Relaxed structures: amorphous In56Al24Zn20 oxide

A learned potential made each cell by melting and quenching, and DFT then relaxed it at 0 K.

A cell of the glass, with its volume free (Al10In24O59Zn8), relaxed in r2SCAN+rVV10:
101
Lattice="10.7682 0 0 0 10.7682 0 0 0 10.7682" pbc="T T T"
O 10.631 1.222 0.16
O 1.961 9.952 0.183
Zn 8.771 0.479 0.286
O 4.484 1.244 0.261
In 9.818 3.19 0.347
Zn 7.716 6.06 0.28
O 3.023 6.296 0.346
In 6.128 8.607 0.325
O 8.156 7.941 0.491
O 6.804 0.038 0.56
In 4.75 4.973 0.629
In 2.288 8.074 1.04
Al 9.626 8.707 0.979
O 0.65 4.499 1.136
O 6.032 3.082 1.279
O 8.764 4.903 1.346
O 6.046 6.508 1.276
Zn 1.226 0.548 1.378
O 2.376 2.098 1.437
O 0.127 7.605 1.486
O 9.086 10.05 1.983
O 8.996 2.283 2.15
O 3.825 4.255 2.325
O 5.502 8.729 2.394
In 4.379 2.114 2.459
Zn 1.95 3.714 2.518
In 10.304 5.778 2.551
In 7.526 3.705 2.669
In 7.053 10.117 2.82
O 2.624 8.354 3.007
O 0.837 0.064 3.147
Al 6.133 7.17 3.197
O 5.189 0.457 3.385
In 9.667 0.785 3.393
O 6.427 5.481 3.625
O 7.605 8.098 3.706
O 0.762 4.466 3.862
Zn 4.65 4.745 3.966
O 2.977 2.512 4.112
In 4.216 9.327 4.086
O 6.181 3.1 4.243
O 8.88 4.497 4.187
In 1.029 8.851 4.209
O 7.844 0.453 4.431
O 0.016 6.905 4.385
Zn 1.725 1.065 4.535
O 4.803 7.304 4.61
Al 10.239 3.688 4.915
O 10.287 1.952 5.061
O 10.102 9.661 5.086
O 2.525 10.038 5.136
O 3.105 5.031 5.173
Al 1.292 5.684 5.207
In 5.999 1.325 5.32
In 8.862 7.984 5.358
In 7.138 4.673 5.512
Al 3.093 3.138 5.838
O 5.141 10.181 5.866
Al 3.947 6.543 6.034
O 2.064 7.097 6.079
O 0.204 4.61 6.275
In 9.182 0.4 6.362
O 2.025 1.686 6.364
O 4.631 2.499 6.446
O 7.939 6.454 6.44
O 5.337 5.261 6.605
O 8.313 3.73 7.007
In 3.157 10.739 7.009
O 7.274 1.039 7.091
O 8.288 9.272 7.061
O 2.588 3.975 7.446
O 4.318 7.468 7.569
Al 1.329 7.746 7.592
In 6.276 9.987 7.605
In 9.516 5.301 7.719
O 10.376 7.297 7.661
In 0.932 2.7 7.86
In 6.341 6.601 7.941
O 1.618 9.458 7.887
O 10.28 1.134 7.963
In 4.534 3.812 8.185
Zn 7.63 2.523 8.338
O 4.556 10.719 8.484
In 8.821 8.202 8.842
O 2.034 6.798 8.892
O 6.673 8.467 9.007
O 8.129 6.113 9.136
O 2.146 1.459 9.216
O 5.893 2.765 9.237
O 10.696 4.114 9.196
Al 3.764 7.073 9.295
In 0.632 10.695 9.315
O 5.013 5.726 9.39
O 3.312 3.806 10.149
In 1.6 5.102 10.108
O 9.882 9.457 10.117
O 8.089 2.161 10.237
Zn 3.762 10.343 10.15
O 4.158 8.449 10.387
Al 3.028 2.145 10.557
Al 6.255 1.824 10.726

A cell of the glass, with its volume free (Al10In24O60Zn9), relaxed in r2SCAN+rVV10:
103
Lattice="10.8137 0 0 0 10.8137 0 0 0 10.8137" pbc="T T T"
In 6.885 7.095 0.035
O 0.004 5.82 0.123
In 6.248 10.391 0.24
In 9.969 3.735 0.268
O 2.938 4.842 0.476
O 5.076 3.376 0.589
Al 4.798 5.132 0.82
O 0.752 9.16 0.939
Zn 6.791 2.619 1.001
O 8.991 7.61 1.02
O 2.22 1.329 1.226
O 8.307 10.463 1.246
O 6.637 5.523 1.465
O 6.207 8.577 1.469
O 8.511 2.898 1.647
O 3.423 9.005 1.609
O 5.503 1.02 1.73
Zn 3.872 2.247 1.734
Zn 0.101 7.399 1.729
O 0.466 3.86 1.973
Al 2.046 4.776 1.992
In 1.952 10.259 2.408
Zn 0.798 2.015 2.499
O 4.266 5.785 2.473
O 1.504 6.376 2.499
In 7.971 8.76 2.65
In 4.734 7.784 2.785
O 10.708 0.266 2.919
In 8.711 1.164 2.87
O 3.026 3.645 3.053
Al 6.994 5.524 3.199
In 5.248 0.207 3.598
O 8.68 5.596 3.745
O 3.137 0.666 3.792
O 7.385 10.486 3.761
O 6.653 7.183 3.873
O 9.634 8.311 3.86
O 5.977 4.338 4.036
In 10.11 4.137 4.112
Al 4.209 4.584 4.072
O 1.618 8.983 4.084
O 4.66 9.138 4.334
O 0.509 2.518 4.389
In 1.814 6.937 4.441
O 8.613 2.591 4.458
Al 9.417 6.843 4.821
In 10.701 9.981 4.842
O 0.126 5.988 5.003
O 3.618 5.995 5.021
O 5.736 1.339 5.239
In 2.34 2.111 5.168
In 3.06 9.741 5.538
O 4.013 3.443 5.613
O 9.343 0.389 5.726
In 7.268 0.145 5.892
In 6.279 3.251 5.929
Zn 6.691 7.094 5.895
O 1.54 0.263 6.071
Al 9.356 2.151 6.1
O 9.812 3.914 6.4
O 8.694 7.031 6.42
O 2.406 7.771 6.43
Al 3.604 6.502 6.732
O 6.842 5.152 6.773
O 7.026 9.144 6.8
O 10.542 9.069 6.818
O 1.851 3.21 6.914
O 7.742 2.011 7.005
O 4.322 10.301 7.056
O 5.148 7.154 7.228
Al 3.51 3.504 7.449
Zn 0.232 0.068 7.667
O 10.404 1.941 7.673
Al 0.341 3.648 7.674
In 8.732 5.215 7.699
In 0.782 7.606 7.787
O 5.263 3.44 7.93
O 3.28 5.234 7.91
O 0.219 5.582 8.037
In 8.674 8.714 8.023
In 5.403 8.972 8.211
Zn 3.392 0.342 8.423
Zn 5.581 5.366 8.364
O 3.314 2.2 8.932
O 9.202 10.597 8.874
In 8.57 1.765 8.987
O 1.615 10.598 9.222
O 8.275 6.553 9.293
O 2.297 7.459 9.258
O 8.719 3.804 9.383
O 10.3 8.274 9.409
O 0.825 3.589 9.483
Zn 5.185 2.479 9.581
O 6.97 8.883 9.614
In 1.841 5.447 9.658
O 4.411 10 9.838
O 6.74 1.425 10.074
In 1.521 1.741 10.082
O 5.211 6.058 10.132
Al 9.658 6.934 10.309
In 2.585 9.039 10.502
O 10.338 1.517 10.768
In 9.985 10.198 10.802

A cell of the glass, with its volume free (Al10In22O56Zn8), relaxed in r2SCAN+rVV10:
96
Lattice="10.6498 0 0 0 10.6498 0 0 0 10.6498" pbc="T T T"
O 8.448 9.575 0.003
O 10.389 7.815 0.208
O 6.069 4.831 0.263
In 9.731 5.761 0.422
O 1.011 2.467 0.56
In 6.575 10.529 0.564
O 6.179 8.289 0.745
O 8.869 3.686 0.782
Al 9.706 9.145 1.185
O 0.185 10.47 1.181
Al 7.375 4.402 1.387
O 3.079 9.472 1.388
In 4.541 4.225 1.61
In 3.145 7.48 1.885
O 0.41 5.162 1.964
O 8.108 5.882 2.049
In 10.637 3.117 2.209
O 5.795 0.374 2.361
O 4.179 2.468 2.494
In 7.02 7.654 2.511
O 4.43 6.055 2.564
In 1.747 10.601 2.584
O 6.52 3.611 2.683
O 8.947 8.763 2.712
Al 6.02 1.948 3.151
O 1.548 7.493 3.191
O 1.309 1.869 3.433
Al 0.825 5.883 3.473
O 7.742 1.413 3.815
O 9.488 3.592 3.834
Zn 8.3 10.263 3.935
O 6.659 9.083 4.07
O 0.244 10.353 4.098
In 3.107 2.855 4.191
O 2.009 4.789 4.169
O 3.037 9.957 4.184
In 8.196 5.219 4.267
O 6.626 6.551 4.334
O 10.001 6.437 4.361
Zn 10.268 8.553 4.375
In 5.023 10.23 4.413
Zn 4.857 5.825 4.486
O 5.157 1.645 4.752
Zn 2.436 8.269 4.847
Al 8.645 2.453 4.878
Al 0.818 1.015 5.204
O 4.393 4.153 5.455
O 3.621 6.92 5.559
O 7.628 3.667 5.661
O 8.85 9.398 5.705
O 9.905 1.738 5.933
O 2.066 2.245 5.853
O 0.869 8.078 5.986
In 7.116 8.213 6.033
In 2.591 5.045 6.195
In 5.851 2.828 6.445
O 8.099 6.406 6.505
In 10.165 6.505 6.482
O 5.266 9.227 6.456
O 0.584 4.812 6.71
O 1.277 10.642 6.678
O 7.15 1.127 7.005
Zn 4.145 7.724 7.263
In 8.895 0.104 7.397
Al 0.969 9.084 7.469
In 2.637 1.297 7.626
In 10.345 3.183 7.586
Zn 5.794 10.645 7.756
O 4.634 1.654 7.853
O 3.097 5.811 8.044
O 5.796 4.149 8.217
In 7.41 5.516 8.249
O 7.827 8.888 8.237
O 10.546 7.418 8.28
O 2.519 8.542 8.251
O 5.723 7.069 8.536
O 1.499 2.774 8.573
O 8.863 4.17 8.654
O 10.42 9.764 8.667
O 9.565 1.578 8.847
In 1.633 6.749 9.234
Al 9.329 8.357 9.312
O 2.484 0.418 9.541
Zn 5.205 2.64 9.465
In 4.597 5.532 9.457
O 5.515 9.711 9.463
Al 6.71 8.179 9.612
Zn 8.256 2.673 9.798
O 8.161 6.894 9.762
In 0.478 0.767 9.998
O 0.801 5.057 9.986
In 3.506 9.358 10.01
Al 1.771 3.593 10.098
O 6.636 1.827 10.424
O 3.544 3.837 10.361
O 3.326 7.095 10.496

A cell of the glass, with its volume free (Al10In24O59Zn8), relaxed in r2SCAN+rVV10:
101
Lattice="10.8704 0 0 0 10.8704 0 0 0 10.8704" pbc="T T T"
O 4.865 4.595 0.272
O 1.225 8.112 0.278
O 3.851 1.67 0.372
In 8.646 5.503 0.374
O 9.216 7.488 0.403
Al 6.345 9.346 0.628
O 8.949 2.384 0.704
Zn 5.64 2.507 0.76
O 5.752 7.679 0.925
In 0.071 3.307 0.958
In 9.657 0.51 1.416
O 7.874 10.006 1.423
O 7.182 4.712 1.567
O 1.935 4.146 1.674
O 2.962 9.577 1.702
O 3.622 6.566 1.818
Zn 3.757 0.391 1.941
Zn 8.953 8.459 2.115
O 9.701 4.566 2.227
In 5.486 5.581 2.187
In 1.205 8.738 2.262
O 5.469 10.053 2.305
O 0.404 1.725 2.428
O 6.214 2.093 2.52
O 0.463 6.725 2.551
O 10.346 9.779 2.672
In 8.069 3.237 2.779
In 4.319 8.379 2.781
Zn 1.956 2.76 3.196
In 2.268 5.781 3.153
In 7.003 0.115 3.295
O 8.766 1.262 3.291
Al 9.987 5.923 3.327
O 3.295 1.46 3.383
O 8.591 7.01 3.387
O 4.708 4.445 3.826
O 5.711 7.085 3.814
O 2.522 7.91 3.942
In 10.64 0.746 4.249
In 4.877 2.363 4.262
Al 7.292 7.563 4.445
O 1.969 4.308 4.479
O 7.561 9.289 4.555
O 7.46 4.011 4.704
O 10.252 5.212 4.882
O 1.333 10.431 4.879
O 6.402 1.029 5.159
Al 1.775 8.764 5.319
O 0.431 2.409 5.507
In 5.582 5.239 5.541
Al 0.613 4.156 5.557
O 0.477 7.825 5.929
O 9.363 0.815 6.005
O 3.691 2.18 5.989
Zn 8.707 5.211 6.032
O 7.21 6.616 5.988
In 7.579 2.455 6.18
In 7.866 10.272 6.349
In 2.566 0.523 6.392
O 3.067 9.311 6.401
O 3.932 6.184 6.545
Al 10.437 1.896 7.026
O 9.246 3.472 6.956
O 6.047 3.747 7.072
O 0.855 4.6 7.261
Al 10.372 7.817 7.314
O 6.143 9.086 7.285
In 4.326 8.055 7.4
Zn 4.66 2.346 7.609
O 8.954 8.923 7.561
O 0.986 0.9 7.664
O 9.336 6.394 7.736
O 7.483 0.952 7.843
In 2.695 5.141 7.861
In 7.4 7.45 8.081
O 4.198 0.603 8.343
Zn 10.06 4.639 8.472
O 0.365 8.397 8.739
O 10.116 2.041 8.799
O 3.855 3.682 8.755
O 5.653 6.537 8.844
In 6.126 10.635 8.8
In 5.895 4.409 9.191
O 3.343 8.235 9.223
Al 0.66 0.994 9.451
O 7.984 4.539 9.473
In 8.285 2.354 9.555
Al 1.774 8.9 9.694
O 6.258 2.292 9.841
O 7.328 9.098 9.828
O 2.483 5.669 9.91
In 9.454 9.023 9.85
O 2.041 10.635 9.858
Al 3.683 0.367 10.042
O 1.287 2.38 10.381
O 10.525 4.916 10.394
O 10.311 10.804 10.386
In 4.2 6.847 10.571
O 5.098 10.261 10.562
In 2.956 3.617 10.74
Zn 0.82 6.328 10.848

A cell of the glass, with its volume free (Al10In24O60Zn9), relaxed in r2SCAN+rVV10:
103
Lattice="10.8026 0 0 0 10.8026 0 0 0 10.8026" pbc="T T T"
O 9.447 6.074 0.07
In 2.597 4.217 0.319
O 10.789 0.231 0.354
In 3.337 0.765 0.435
In 0.581 6.465 0.424
O 2.666 6.824 0.428
O 1.877 2.264 0.625
In 5.574 8.388 0.602
O 7.465 3.66 0.682
Al 0.147 1.892 0.814
O 8.662 8.995 0.844
In 5.849 4.975 0.948
O 3.362 9.499 1.181
Zn 8.4 6.972 1.34
O 7.345 0.919 1.497
In 10.751 9.446 1.67
O 3.986 4.469 1.814
O 1.269 5.022 1.886
Al 7.891 10.13 1.936
O 5.119 6.913 2.047
Zn 3.222 6.288 2.218
O 4.136 1.351 2.322
O 6.305 9.469 2.344
O 10.193 2.113 2.372
O 10.572 7.528 2.425
In 7.982 2.555 2.572
Al 2.907 9.42 2.919
O 6.197 3.802 3.012
Zn 5.58 0.412 3.103
O 7.702 6.899 3.102
In 0.219 3.911 3.238
O 1.342 10.251 3.165
O 9.022 10.08 3.292
In 4.253 3.11 3.449
O 2.678 7.729 3.364
O 8.842 3.98 3.79
In 5.601 8.009 3.766
Zn 8.991 8.042 3.926
In 7.166 5.2 4.144
O 4.242 9.801 4.079
O 6.946 1.284 4.327
In 0.891 7.123 4.252
O 2.839 4.171 4.538
In 0.348 0.521 4.682
O 0.057 5.352 4.768
O 0.317 2.592 4.909
O 5.421 6.253 4.962
O 7.184 8.531 5.126
O 10.349 8.449 5.192
In 7.879 10.46 5.193
O 4.691 2.055 5.319
Zn 3.834 0.334 5.473
Zn 3.633 5.696 5.56
In 9.645 4.002 5.855
O 1.998 0.883 5.986
O 2.104 6.977 5.979
O 9.65 0.103 6.136
Al 6.302 1.886 6.164
In 2.155 3.092 6.207
O 7.826 5.252 6.156
O 8.021 2.682 6.586
In 6.676 7.113 6.614
O 6.649 0.253 6.9
In 2.803 8.585 7.046
O 4.856 7.991 7.142
O 0.428 3.923 7.249
In 10.064 8.722 7.215
O 3.255 4.934 7.333
O 3.765 10.474 7.345
Al 7.129 4.17 7.525
O 5.748 3.023 7.564
O 1.131 9.695 7.672
In 1.234 5.856 7.77
Al 2.17 0.556 7.879
In 9.196 1.15 7.902
O 10.167 6.798 7.971
O 2.891 2.273 8.101
O 6.271 5.7 8.133
O 7.781 8.232 8.093
In 5.53 9.723 8.226
O 0.495 1.211 8.552
O 8.405 4.337 8.745
In 4.304 6.276 8.74
O 2.409 7.392 8.72
Al 4.414 2.942 8.754
O 9.659 10.028 8.851
Zn 0.645 3.129 9.048
In 8.363 6.4 9.142
O 8.033 1.761 9.457
Al 0.532 10.279 9.574
O 2.389 10.502 9.648
O 1.273 4.897 9.704
O 4.414 8.299 9.741
Zn 8.194 9.36 9.789
O 4.416 4.411 9.878
O 4.774 1.688 9.996
O 6.41 10.014 10.108
Al 8.539 3.311 10.152
Al 2.661 8.433 10.341
Zn 6.539 1.187 10.52
O 10.186 3.034 10.566
O 0.825 8.659 10.591
O 6.81 6.685 10.797

A cell of the glass, with its volume free (Al10In22O56Zn8), relaxed in r2SCAN+rVV10:
96
Lattice="10.5991 0 0 0 10.5991 0 0 0 10.5991" pbc="T T T"
In 1.958 0.048 0.038
Zn 6.741 9.858 0.167
O 7.712 2.475 0.341
Al 2.887 3.255 0.325
O 2.831 7 0.422
Zn 4.687 7.521 0.406
Zn 8.961 5.256 0.636
In 9.671 1.931 0.727
O 8.646 10.24 0.715
O 0.342 5.622 0.76
O 5.554 0.674 0.867
O 4.541 3.729 0.898
O 5.563 6.076 1.426
O 5.623 8.751 1.562
In 1.24 7.371 1.662
O 1.911 3.406 1.789
O 2.571 9.838 1.855
In 6.501 2.122 1.99
O 9.595 3.788 2.243
Al 5.158 4.658 2.3
O 10.426 1.025 2.439
Al 0.639 4.512 2.423
O 8.473 6.084 2.372
In 6.819 7.326 2.51
In 4.508 10.306 2.464
O 10.488 8.648 2.611
In 8.856 10.154 2.849
O 6.697 4.016 2.911
O 0.798 6.095 3.251
O 7.323 0.858 3.428
O 4.78 1.733 3.383
O 3.873 4.744 3.449
Al 8.377 4.431 3.466
In 1.357 9.891 3.562
In 2.995 2.836 3.696
O 7.927 8.514 3.884
In 9.678 7.189 3.968
O 0.947 3.765 4.229
O 2.01 1.084 4.343
O 2.477 8.222 4.285
In 10.472 1.934 4.394
O 5.801 6.823 4.375
O 5.107 9.958 4.423
In 3.761 6.515 4.492
Al 6.058 0.861 4.72
O 8.724 3.028 4.699
O 10.109 10.412 4.705
O 8.505 5.643 4.887
In 6.325 8.545 5.507
O 6.166 2.384 5.7
Al 1.515 4.388 5.823
O 2.33 5.914 5.817
Zn 6.642 5.626 5.912
O 2.8 3.171 5.957
O 10.285 7.74 5.98
O 6.911 10.443 6.134
Al 7.806 2.861 6.168
Zn 2.318 1.081 6.292
In 1.79 7.833 6.301
O 4.886 5.151 6.494
O 0.381 1.584 6.67
O 4.448 8.149 6.678
In 10.307 10.08 6.714
In 9.267 6.056 6.939
In 4.648 3.14 6.982
O 1.76 9.756 7.039
O 7.827 4.372 7.094
O 0.35 4.555 7.167
O 7.287 7.116 7.216
O 3.893 1.186 7.394
O 8.159 1.827 7.586
Al 7.479 0.211 7.75
Zn 4.102 6.429 7.68
In 4.329 9.857 7.805
O 8.894 9.825 8.138
O 2.199 6.912 8.304
In 0.586 2.611 8.446
O 6.121 10.567 8.849
O 5.593 3.209 8.901
O 9.795 6.803 8.852
In 7.789 3.394 9.038
Al 7.001 6.85 8.987
In 0.757 5.456 9.282
O 5.223 6.62 9.267
O 2.132 3.877 9.42
O 3.404 9.349 9.587
O 9.834 3.637 9.693
Al 2.323 7.992 9.654
Zn 5.041 1.516 9.764
O 0.344 1.066 9.866
O 7.491 5.336 9.873
In 9.41 8.77 9.881
Zn 5.49 4.833 10.149
O 7.459 8.101 10.103
O 0.847 8.708 10.349
O 3.204 1.627 10.41
